Relaxed structures: Fm-3m CaO(100) on P42/ncm AuI(001)

8 cells of CaO(100) on 5 of AuI(001), with [010] along [120]; the film is strained by −0.2% and −0.2% in the plane and +0.4% along its normal. The learned potential PET-MAD placed the film on the substrate, for up to three pairs of terminations. DFT then relaxed up to 6 Å on each side of the interface, with the rest of the substrate held and the rest of the film rigid, and the same atoms of each slab alone.

The interface (30 Au, 64 Ca, 30 I and 64 O atoms), relaxed in r2SCAN+rVV10:
188
Lattice="4.2777 8.5554 0 -8.5554 4.2777 0 0 0 51.84" pbc="T T F"
I -4.277 2.143 6.769
I 0 2.143 6.769
I -4.277 6.42 6.769
I 0 6.42 6.769
I -4.277 10.698 6.769
Au -5.343 3.21 8.935
Au -1.066 3.21 8.935
Au -7.489 5.349 8.934
Au -3.212 5.349 8.934
Au 1.066 5.349 8.934
Au -5.343 7.488 8.935
Au -1.066 7.488 8.935
Au 3.212 7.488 8.935
Au -3.212 9.627 8.934
Au 1.066 9.627 8.934
I -6.417 4.278 11.095
I -2.139 4.278 11.095
I 2.139 4.278 11.095
I -2.139 8.555 11.095
I 2.139 8.555 11.095
I -4.278 2.139 13.802
I 0 2.139 13.802
I -4.278 6.417 13.802
I 0 6.417 13.802
I -4.278 10.694 13.802
Au -1.069 1.069 15.948
Au -3.208 3.208 15.948
Au 1.069 3.208 15.948
Au -5.347 5.347 15.948
Au -1.069 5.347 15.948
Au -3.208 7.486 15.948
Au 1.069 7.486 15.948
Au -5.347 9.625 15.948
Au -1.069 9.625 15.948
Au -3.208 11.764 15.948
I -6.417 4.278 18.094
I -2.139 4.278 18.094
I 2.139 4.278 18.094
I -2.139 8.555 18.094
I 2.139 8.555 18.094
I -0.005 2.14 20.817
I -4.266 6.442 20.829
I -0.011 6.376 20.773
I -4.311 10.697 20.82
I -0.018 10.667 21.031
Au 1.039 5.287 22.924
Au -1.1 3.17 22.979
Au -5.481 3.318 23.046
Au -3.219 5.35 22.978
Au -7.496 5.362 22.976
Au -1.041 7.401 22.963
Au -5.348 7.536 22.958
Au 3.174 7.479 22.985
Au 1.176 9.461 23.048
Au -3.246 9.675 22.995
I -2.329 4.106 25.119
I 2.09 4.279 25.121
I -1.998 8.641 25.062
I -6.526 4.384 25.253
I 2.246 8.455 25.297
Ca -0.563 1.837 28.275
O -2.695 2.893 28.33
Ca -4.82 3.96 28.3
O 0.512 3.964 28.339
O -6.981 5.025 28.323
Ca -1.62 5.053 28.308
Ca 1.57 6.098 28.287
Ca -5.9 7.162 28.303
O -0.564 7.177 28.345
Ca -2.718 8.225 28.321
O 2.643 8.242 28.315
O -4.844 9.306 28.345
Ca 0.479 9.313 28.291
O -1.636 10.379 28.341
Ca -3.763 11.428 28.279
O -3.771 6.093 28.354
O -0.562 1.82 30.65
Ca -2.697 2.891 30.666
O -4.84 3.959 30.661
Ca 0.509 3.961 30.667
Ca -6.982 5.027 30.663
O -1.629 5.031 30.667
Ca -3.771 6.096 30.677
O 1.576 6.104 30.658
O -5.912 7.165 30.662
Ca -0.56 7.172 30.673
O -2.704 8.239 30.671
Ca 2.646 8.241 30.66
Ca -4.845 9.311 30.67
O 0.508 9.311 30.657
Ca -1.635 10.379 30.669
O -3.774 11.449 30.654
Ca -0.563 1.822 33.058
O -2.702 2.892 33.058
Ca -4.841 3.961 33.058
O 0.507 3.961 33.058
O -6.979 5.031 33.058
Ca -1.632 5.031 33.058
O -3.771 6.1 33.058
Ca 1.576 6.1 33.058
Ca -5.91 7.169 33.058
O -0.563 7.169 33.058
Ca -2.702 8.239 33.058
O 2.646 8.239 33.058
O -4.841 9.308 33.058
Ca 0.507 9.308 33.058
O -1.632 10.378 33.058
Ca -3.771 11.447 33.058
O -0.563 1.822 35.463
Ca -2.702 2.892 35.463
O -4.841 3.961 35.463
Ca 0.507 3.961 35.463
Ca -6.979 5.031 35.463
O -1.632 5.031 35.463
Ca -3.771 6.1 35.463
O 1.576 6.1 35.463
O -5.91 7.169 35.463
Ca -0.563 7.169 35.463
O -2.702 8.239 35.463
Ca 2.646 8.239 35.463
Ca -4.841 9.308 35.463
O 0.507 9.308 35.463
Ca -1.632 10.378 35.463
O -3.771 11.447 35.463
Ca -0.563 1.822 37.868
O -2.702 2.892 37.868
Ca -4.841 3.961 37.868
O 0.507 3.961 37.868
O -6.979 5.031 37.868
Ca -1.632 5.031 37.868
O -3.771 6.1 37.868
Ca 1.576 6.1 37.868
Ca -5.91 7.169 37.868
O -0.563 7.169 37.868
Ca -2.702 8.239 37.868
O 2.646 8.239 37.868
O -4.841 9.308 37.868
Ca 0.507 9.308 37.868
O -1.632 10.378 37.868
Ca -3.771 11.447 37.868
O -0.563 1.822 40.273
Ca -2.702 2.892 40.273
O -4.841 3.961 40.273
Ca 0.507 3.961 40.273
Ca -6.979 5.031 40.273
O -1.632 5.031 40.273
Ca -3.771 6.1 40.273
O 1.576 6.1 40.273
O -5.91 7.169 40.273
Ca -0.563 7.169 40.273
O -2.702 8.239 40.273
Ca 2.646 8.239 40.273
Ca -4.841 9.308 40.273
O 0.507 9.308 40.273
Ca -1.632 10.378 40.273
O -3.771 11.447 40.273
Ca -0.561 1.821 42.666
O -2.702 2.892 42.656
Ca -4.839 3.96 42.666
O 0.506 3.961 42.656
O -6.98 5.031 42.656
Ca -1.631 5.03 42.666
O -3.772 6.1 42.656
Ca 1.578 6.099 42.666
Ca -5.908 7.169 42.666
O -0.563 7.17 42.656
Ca -2.7 8.238 42.666
O 2.645 8.239 42.656
O -4.841 9.309 42.656
Ca 0.508 9.307 42.666
O -1.633 10.378 42.656
Ca -3.77 11.446 42.666
O -0.563 1.82 45.005
Ca -2.7 2.889 45.035
O -4.84 3.959 45.005
Ca 0.508 3.959 45.035
Ca -6.978 5.028 45.035
O -1.632 5.028 45.005
Ca -3.769 6.098 45.035
O 1.576 6.098 45.005
O -5.91 7.167 45.005
Ca -0.561 7.167 45.035
O -2.701 8.236 45.005
Ca 2.647 8.236 45.035
Ca -4.839 9.306 45.035
O 0.507 9.306 45.005
Ca -1.63 10.375 45.035
O -3.771 11.445 45.005

The strained slab of Fm-3m CaO(100) alone (64 Ca and 64 O atoms), relaxed in r2SCAN+rVV10:
128
Lattice="4.2777 8.5554 0 -8.5554 4.2777 0 0 0 30.24" pbc="T T F"
Ca -0.564 1.822 6.76
O -2.703 2.892 6.782
Ca -4.842 3.961 6.76
O 0.505 3.961 6.782
O -6.981 5.03 6.782
Ca -1.633 5.03 6.76
O -3.773 6.1 6.782
Ca 1.575 6.1 6.76
Ca -5.911 7.169 6.76
O -0.564 7.169 6.782
Ca -2.703 8.239 6.76
O 2.644 8.239 6.782
O -4.842 9.308 6.782
Ca 0.505 9.308 6.76
O -1.634 10.378 6.782
Ca -3.772 11.447 6.76
O -0.565 1.823 9.113
Ca -2.703 2.892 9.123
O -4.842 3.961 9.113
Ca 0.505 3.961 9.123
Ca -6.981 5.031 9.123
O -1.634 5.031 9.113
Ca -3.773 6.1 9.123
O 1.574 6.1 9.113
O -5.912 7.17 9.113
Ca -0.564 7.17 9.123
O -2.703 8.239 9.113
Ca 2.644 8.239 9.123
Ca -4.842 9.308 9.123
O 0.505 9.309 9.113
Ca -1.634 10.378 9.123
O -3.773 11.447 9.113
Ca -0.565 1.823 11.513
O -2.703 2.893 11.513
Ca -4.842 3.962 11.513
O 0.505 3.962 11.513
O -6.981 5.031 11.513
Ca -1.634 5.031 11.513
O -3.773 6.101 11.513
Ca 1.574 6.101 11.513
Ca -5.912 7.17 11.513
O -0.565 7.17 11.513
Ca -2.703 8.24 11.513
O 2.644 8.24 11.513
O -4.842 9.309 11.513
Ca 0.505 9.309 11.513
O -1.634 10.379 11.513
Ca -3.773 11.448 11.513
O -0.565 1.823 13.918
Ca -2.703 2.893 13.918
O -4.842 3.962 13.918
Ca 0.505 3.962 13.918
Ca -6.981 5.031 13.918
O -1.634 5.031 13.918
Ca -3.773 6.101 13.918
O 1.574 6.101 13.918
O -5.912 7.17 13.918
Ca -0.565 7.17 13.918
O -2.703 8.24 13.918
Ca 2.644 8.24 13.918
Ca -4.842 9.309 13.918
O 0.505 9.309 13.918
Ca -1.634 10.379 13.918
O -3.773 11.448 13.918
Ca -0.565 1.823 16.323
O -2.703 2.893 16.323
Ca -4.842 3.962 16.323
O 0.505 3.962 16.323
O -6.981 5.031 16.323
Ca -1.634 5.031 16.323
O -3.773 6.101 16.323
Ca 1.574 6.101 16.323
Ca -5.912 7.17 16.323
O -0.565 7.17 16.323
Ca -2.703 8.24 16.323
O 2.644 8.24 16.323
O -4.842 9.309 16.323
Ca 0.505 9.309 16.323
O -1.634 10.379 16.323
Ca -3.773 11.448 16.323
O -0.565 1.823 18.728
Ca -2.703 2.893 18.728
O -4.842 3.962 18.728
Ca 0.505 3.962 18.728
Ca -6.981 5.031 18.728
O -1.634 5.031 18.728
Ca -3.773 6.101 18.728
O 1.574 6.101 18.728
O -5.912 7.17 18.728
Ca -0.565 7.17 18.728
O -2.703 8.24 18.728
Ca 2.644 8.24 18.728
Ca -4.842 9.309 18.728
O 0.505 9.309 18.728
Ca -1.634 10.379 18.728
O -3.773 11.448 18.728
Ca -0.563 1.822 21.121
O -2.704 2.893 21.111
Ca -4.841 3.961 21.121
O 0.504 3.962 21.111
O -6.982 5.032 21.111
Ca -1.633 5.03 21.121
O -3.773 6.101 21.111
Ca 1.576 6.1 21.121
Ca -5.91 7.169 21.121
O -0.565 7.17 21.111
Ca -2.702 8.239 21.121
O 2.643 8.24 21.111
O -4.843 9.309 21.111
Ca 0.506 9.308 21.121
O -1.634 10.379 21.111
Ca -3.771 11.447 21.121
O -0.564 1.821 23.459
Ca -2.702 2.89 23.49
O -4.842 3.96 23.459
Ca 0.507 3.959 23.49
Ca -6.979 5.029 23.49
O -1.634 5.029 23.459
Ca -3.771 6.098 23.49
O 1.574 6.098 23.459
O -5.912 7.168 23.459
Ca -0.563 7.168 23.49
O -2.703 8.237 23.459
Ca 2.646 8.237 23.49
Ca -4.84 9.306 23.49
O 0.505 9.307 23.459
Ca -1.632 10.376 23.49
O -3.773 11.446 23.459
